Relaxed point defects in C2H6ON2 (P21/c)

Each is one defect in a periodic cell, named by the atoms that it adds and removes. Nearby atoms may have rearranged, and its site needn't be the most stable one. Unless it was free, the lattice is the bulk crystal's, which may come from another functional.

One O vacancy (C16H48N16O7), loosely relaxed in r2SCAN+rVV10:
87
Lattice="4.641 -7.0897 0.0622 4.641 7.0897 0.0622 0.0813 0 10.2299" pbc="T T T"
C 5.547 -2.321 0.513
C 5.603 4.761 0.581
H 3.574 -4.728 0.684
H 4.474 -2.329 0.697
H 3.576 2.377 0.688
H 4.532 4.725 0.774
H 5.977 -3.233 0.94
H 7.126 -0.99 1.029
H 2.503 -0.947 1.048
H 6.06 3.866 1.012
N 6.125 -1.152 1.135
N 1.503 -1.137 1.132
C 0.723 -0.114 1.548
C 5.39 -0.105 1.588
O 4.134 -0.149 1.683
O 8.75 -0.214 1.759
N 1.366 1.032 1.875
H 7.116 0.902 2.021
H 2.377 1.012 1.982
N 6.103 0.987 1.952
H 5.48 -5.332 2.429
H 5.634 1.739 2.457
H 3.874 -1.962 2.724
H 3.627 5.266 2.778
N 3.426 -2.733 3.202
H 2.406 -2.691 3.253
H 6.789 -2.576 3.329
N 3.159 4.554 3.337
O 5.074 3.313 3.449
C 4.122 -3.82 3.583
C 3.836 3.412 3.625
N 3.332 -4.752 4.14
N 3.084 2.393 4.116
H 3.251 0.301 4.237
H 6.973 2.517 4.338
H 2.105 2.591 4.316
H 1.149 -1.237 4.449
H 7.993 0.238 4.355
H 4.907 -6.031 4.539
H 4.742 1.228 4.478
H 5.702 -1.121 4.553
C 3.672 1.204 4.687
C 8.476 1.118 4.792
C 1.007 -1.245 5.538
C 5.581 -1.175 5.642
H 3.536 1.172 5.774
H 4.577 5.859 5.797
H 4.514 -1.176 5.863
H 8.319 1.111 5.877
H 1.45 -0.344 5.971
H 2.574 -2.593 6.077
H 7.167 -2.53 6.085
H 6.029 -0.286 6.094
N 6.164 -2.378 6.183
N 6.211 4.662 6.202
C 5.438 -3.396 6.707
C 5.454 3.646 6.679
O 4.199 3.723 6.778
O 4.192 -3.329 6.872
N 6.148 -4.503 7.039
N 6.142 2.536 7.048
H 2.522 2.667 7.043
H 7.153 2.611 7.14
H 5.688 -5.235 7.576
H 5.665 1.811 7.578
H 3.704 -1.697 7.92
H 3.725 5.389 7.881
H 2.222 -0.868 8.353
N 3.236 -0.945 8.421
H 6.881 -0.893 8.396
N 7.895 -0.966 8.466
O 0.565 0.203 8.586
O 5.2 0.202 8.667
C 8.593 0.141 8.821
C 3.944 0.154 8.772
N 3.212 1.197 9.227
H 2.212 1.034 9.337
N 7.852 1.17 9.292
H 3.337 -3.837 9.398
H 6.853 1.001 9.401
H 3.355 3.278 9.403
H 4.854 -4.723 9.614
H 4.864 2.379 9.627
H 5.785 -2.324 9.658
H 5.836 4.765 9.725
C 3.786 -4.737 9.826
C 3.794 2.372 9.83

One O vacancy (C16H48N16O7, charge -1, atomic moments summing to 0.5 μB), loosely relaxed in r2SCAN+rVV10:
87
Lattice="4.641 -7.0897 0.0622 4.641 7.0897 0.0622 0.0813 0 10.2299" pbc="T T T"
H 4.482 -2.023 0.374
C 5.546 -2.19 0.544
H 3.485 2.446 0.655
C 5.651 4.68 0.675
H 3.615 -4.825 0.76
H 4.571 4.669 0.817
H 2.527 -0.989 1.129
H 5.657 -3.089 1.166
N 1.525 -1.183 1.168
N 6.106 -1.021 1.185
H 7.118 -0.881 1.175
H 6.068 3.809 1.189
C 0.72 -0.142 1.516
O 4.085 -0.011 1.589
C 5.341 0.021 1.611
O 8.752 -0.267 1.71
N 1.341 1.031 1.785
H 2.356 1 1.866
N 6.013 1.103 2.066
H 5.467 -5.291 2.342
H 7.003 1.051 2.311
H 5.482 1.808 2.588
H 3.496 5.262 2.828
H 2.957 -2.806 2.867
H 4.382 -1.999 2.929
N 3.834 -2.717 3.393
H 6.627 -2.548 3.362
N 7.637 -2.494 3.474
O 4.861 3.273 3.535
C 4.537 -3.963 3.586
C 3.624 3.397 3.678
N 3.504 -4.905 3.899
H 3.08 0.341 3.989
H 4.802 -6.498 4.141
H 6.392 -4.455 4.127
N 2.793 2.435 4.128
H 1.428 -1.395 4.343
H 7.326 2.612 4.405
H 5.759 -0.992 4.627
C 3.32 1.193 4.637
H 7.795 0.258 4.716
C 8.576 1.024 4.704
H 4.407 1.276 4.71
C 1.034 -1.416 5.365
H 4.595 5.548 5.37
H 2.917 0.992 5.637
H 4.232 -5.85 5.683
H 4.403 -1.221 5.726
C 5.483 -1.1 5.681
H 1.252 -0.466 5.862
H 2.606 -2.704 5.987
H 7.092 -2.441 6.012
N 6.246 4.565 6.143
H 5.774 -0.189 6.215
N 6.122 -2.261 6.255
C 5.488 3.587 6.676
C 5.439 -3.309 6.779
O 4.236 3.683 6.793
O 4.192 -3.284 6.956
H 2.566 2.773 7.036
N 6.167 2.49 7.093
N 6.191 -4.354 7.183
H 7.181 2.542 7.154
H 5.738 -5.171 7.578
H 5.687 1.787 7.65
H 3.762 5.442 7.773
H 3.677 -1.682 7.907
H 6.911 -0.882 8.314
H 2.207 -0.834 8.343
N 3.218 -0.929 8.419
N 7.924 -0.938 8.385
O 0.583 0.226 8.555
O 5.191 0.198 8.689
C 3.934 0.165 8.775
C 8.612 0.154 8.794
N 3.208 1.22 9.213
H 2.208 1.066 9.325
N 7.875 1.156 9.316
H 3.449 3.298 9.315
H 6.882 0.967 9.444
H 3.334 -3.866 9.518
H 4.867 -4.73 9.667
H 4.881 2.334 9.71
H 6.106 -2.356 9.803
C 3.798 2.391 9.816
H 5.942 4.606 9.829
C 3.805 -4.776 9.901

One O vacancy (C16H48N16O7, charge +1, atomic moments summing to 0.6 μB), loosely relaxed in r2SCAN+rVV10:
87
Lattice="4.641 -7.0897 0.0622 4.641 7.0897 0.0622 0.0813 0 10.2299" pbc="T T T"
C 5.509 4.727 0.377
C 5.595 -2.487 0.59
H 4.438 4.766 0.57
H 3.493 -4.711 0.67
H 4.513 -2.456 0.712
H 3.555 2.37 0.689
H 2.49 -1.076 0.779
H 5.903 3.791 0.783
H 5.981 -3.406 1.048
N 1.499 -1.232 0.953
H 7.158 -1.118 1.036
N 6.174 -1.32 1.206
C 0.807 -0.189 1.464
C 5.435 -0.294 1.683
O 8.841 -0.213 1.746
N 1.556 0.885 1.827
O 4.182 -0.386 1.853
H 2.565 0.768 1.929
H 7.134 0.817 1.924
N 6.12 0.826 2.012
H 1.099 1.571 2.407
H 5.64 1.621 2.427
H 3.6 -1.78 2.722
H 3.867 5.329 2.787
H 2.05 -2.655 2.908
N 3.064 -2.584 3.117
O 5.207 3.258 3.359
N 3.4 4.656 3.394
H 7.032 -2.372 3.484
C 3.996 3.46 3.64
C 3.603 -3.596 3.685
N 3.079 -4.636 4.249
N 3.204 2.497 4.178
H 3.281 0.397 4.26
H 8.118 0.402 4.292
H 6.694 2.477 4.429
H 1.198 -1.09 4.544
H 5.801 -0.968 4.547
H 4.819 1.232 4.514
H 4.878 -5.646 4.589
H 2.366 2.84 4.637
C 3.75 1.27 4.723
C 8.451 1.298 4.82
C 0.995 -1.16 5.621
C 5.599 -1.18 5.605
H 4.519 -1.222 5.743
H 3.609 1.23 5.808
H 4.556 5.928 5.827
H 8.275 1.196 5.894
N 6.167 -2.455 6.011
H 2.547 -2.535 6.143
H 7.184 -2.521 6.096
H 1.414 -0.284 6.128
H 5.993 -0.356 6.21
N 6.181 4.713 6.234
C 5.444 -3.413 6.653
C 5.416 3.695 6.694
O 4.199 -3.343 6.776
O 4.164 3.769 6.798
N 6.099 2.564 7.026
N 6.162 -4.475 7.075
H 2.534 2.708 7.102
H 7.104 2.642 7.17
H 5.694 -5.208 7.608
H 5.614 1.849 7.564
H 3.712 -1.724 7.916
H 3.701 5.386 7.898
H 2.229 -0.901 8.342
N 3.239 -0.996 8.445
H 6.855 -0.895 8.439
N 7.872 -0.96 8.47
O 0.54 0.223 8.571
O 5.202 0.153 8.692
C 3.948 0.107 8.792
C 8.57 0.152 8.812
H 2.206 0.998 9.334
N 3.212 1.145 9.257
N 7.821 1.182 9.274
H 3.343 -3.822 9.367
H 6.82 1.009 9.368
H 3.386 3.227 9.372
H 5.741 4.746 9.523
H 4.83 -4.746 9.655
H 5.896 -2.515 9.746
H 4.874 2.307 9.653
C 3.752 -4.733 9.816
C 3.8 2.326 9.834

One O vacancy (C16H48N16O7, charge +2), loosely relaxed in r2SCAN+rVV10:
87
Lattice="4.641 -7.0897 0.0622 4.641 7.0897 0.0622 0.0813 0 10.2299" pbc="T T T"
H 2.346 -1.254 0.097
C 5.458 4.49 0.406
H 3.524 2.424 0.587
H 5.935 3.539 0.629
H 3.576 -4.629 0.723
C 5.773 -2.478 0.682
H 4.691 -2.468 0.796
N 1.679 -1.518 0.886
H 4.491 4.525 0.896
H 7.319 -1.05 0.978
H 6.183 -3.332 1.232
N 6.339 -1.241 1.181
C 0.956 -0.336 1.445
H 2.259 -1.927 1.658
O 9.016 -0.349 1.667
C 5.652 -0.247 1.715
H 7.155 1.079 1.703
H 2.794 0.489 1.836
N 1.781 0.616 1.85
O 4.376 -0.389 2.037
N 6.184 0.935 1.953
H 4.109 -1.303 2.424
H 1.414 1.4 2.377
H 5.656 1.662 2.471
H 3.688 5.236 2.937
N 3.352 -2.558 2.957
O 4.912 3.074 3.164
N 3.22 4.536 3.499
C 3.128 -3.496 3.632
C 3.768 3.312 3.613
H 6.912 -2.378 3.86
H 8.285 0.593 3.999
H 4.887 -5.241 4.226
N 2.988 2.358 4.219
H 3.094 0.256 4.386
H 4.641 1.125 4.444
N 7.547 2.534 4.392
C 3.904 -5.613 4.526
H 1.144 -1.019 4.569
H 5.737 -0.915 4.682
C 3.598 1.152 4.757
H 2.238 2.729 4.793
H 6.763 2.535 5.06
H 3.942 -5.858 5.588
C 0.889 -1.105 5.634
C 5.56 -1.103 5.751
H 4.445 5.922 5.785
H 4.482 -1.117 5.914
H 3.558 1.16 5.852
H 7.125 -2.484 6.205
H 2.483 -2.423 6.185
N 6.11 -2.373 6.165
H 1.242 -0.215 6.164
H 5.992 -0.275 6.323
N 6.109 4.785 6.259
C 5.367 -3.355 6.741
C 5.379 3.732 6.679
O 4.128 3.753 6.776
O 4.119 -3.279 6.882
N 6.107 2.592 6.94
N 6.069 -4.462 7.099
H 2.444 2.688 7.105
H 7.095 2.724 7.171
H 5.62 1.858 7.447
H 5.592 -5.197 7.611
H 3.676 5.387 7.933
H 3.653 -1.831 8.172
H 2.211 -0.921 8.336
N 7.859 -0.976 8.539
H 6.844 -0.889 8.484
N 3.161 -1.092 8.682
O 0.559 0.125 8.726
C 3.904 0.062 8.893
O 5.154 0.063 8.853
C 8.581 0.106 8.919
H 2.148 1.007 9.234
N 3.162 1.137 9.21
H 3.292 3.224 9.25
H 3.471 -3.854 9.358
H 6.848 1.049 9.41
N 7.863 1.15 9.403
H 4.803 2.338 9.511
H 5.429 4.645 9.564
H 4.914 -4.812 9.724
C 3.737 2.348 9.728
H 6.092 -2.584 9.849
C 3.836 -4.748 9.873

One O vacancy (C16H48N16O7, charge -2), loosely relaxed in r2SCAN+rVV10:
87
Lattice="4.641 -7.0897 0.0622 4.641 7.0897 0.0622 0.0813 0 10.2299" pbc="T T T"
H 4.3 -2.153 0.093
H 6.881 -1.074 0.197
H 4.741 5.092 0.307
C 5.31 -2.408 0.431
H 3.715 -4.832 0.605
H 2.955 2.667 0.625
C 5.777 4.929 0.609
N 6.06 -1.238 0.819
H 5.246 -3.14 1.244
H 5.844 4.02 1.211
N 1.599 -0.998 1.278
H 2.597 -0.774 1.264
C 5.456 -0.248 1.5
C 0.753 -0.035 1.709
H 7.213 0.737 1.821
N 6.197 0.844 1.805
O 4.242 -0.331 1.858
O 8.79 -0.209 1.851
N 1.315 1.126 2.126
H 2.315 1.163 2.284
H 5.754 1.558 2.381
H 3.679 -2.181 2.532
H 5.364 -5.252 2.66
H 3.52 5.198 2.708
N 3.219 -2.934 3.03
H 2.22 -2.819 3.22
O 4.979 3.15 3.188
N 3.088 4.456 3.256
C 3.911 -4.004 3.445
C 3.796 3.343 3.575
H 6.888 -2.466 3.881
H 4.067 0.556 4.026
N 7.826 2.242 4.235
H 8.344 0.197 4.258
N 3.122 2.411 4.287
H 6.854 2.455 4.472
H 1.743 -0.878 4.565
H 6.157 -0.492 4.819
C 3.838 1.276 4.818
H 2.302 2.705 4.836
C 8.418 1.093 4.884
H 4.823 -5.773 5.035
H 4.791 5.561 5.051
H 4.77 1.568 5.315
C 1.132 -1.267 5.387
H 4.64 -1.102 5.485
H 3.198 0.797 5.562
C 5.709 -1.003 5.679
N 6.259 -2.347 5.808
H 7.915 0.907 5.837
N 1.758 -2.444 5.931
H 2.786 -2.524 6.012
H 7.243 -2.278 6.092
H 1.002 -0.477 6.139
H 5.844 -0.379 6.576
C 5.668 3.708 6.649
O 4.417 3.749 6.727
N 6.149 -4.478 6.79
O 4.239 -3.093 6.824
C 5.583 -3.11 6.907
H 2.472 2.629 7.069
N 6.398 2.694 7.174
H 7.417 2.821 7.219
H 5.628 -5.122 7.388
H 3.727 -1.513 7.733
H 5.925 1.985 7.73
H 5.931 -2.637 7.853
H 2.188 -0.751 8.212
N 3.211 -0.752 8.204
H 3.949 5.19 8.383
O 0.59 0.166 8.518
C 3.839 0.328 8.726
O 5.081 0.489 8.663
N 7.985 -1.195 8.869
C 8.628 -0.045 8.901
N 7.859 1.053 9.235
H 3.445 3.305 9.248
H 2.023 1.058 9.286
N 3.031 1.228 9.346
H 4.776 -4.699 9.363
H 3.184 -3.966 9.403
H 6.879 0.85 9.402
C 3.762 -4.831 9.736
H 5.921 -2.857 9.821
H 1.82 -2.274 9.871
C 3.555 2.445 9.918
H 4.616 2.304 10.133
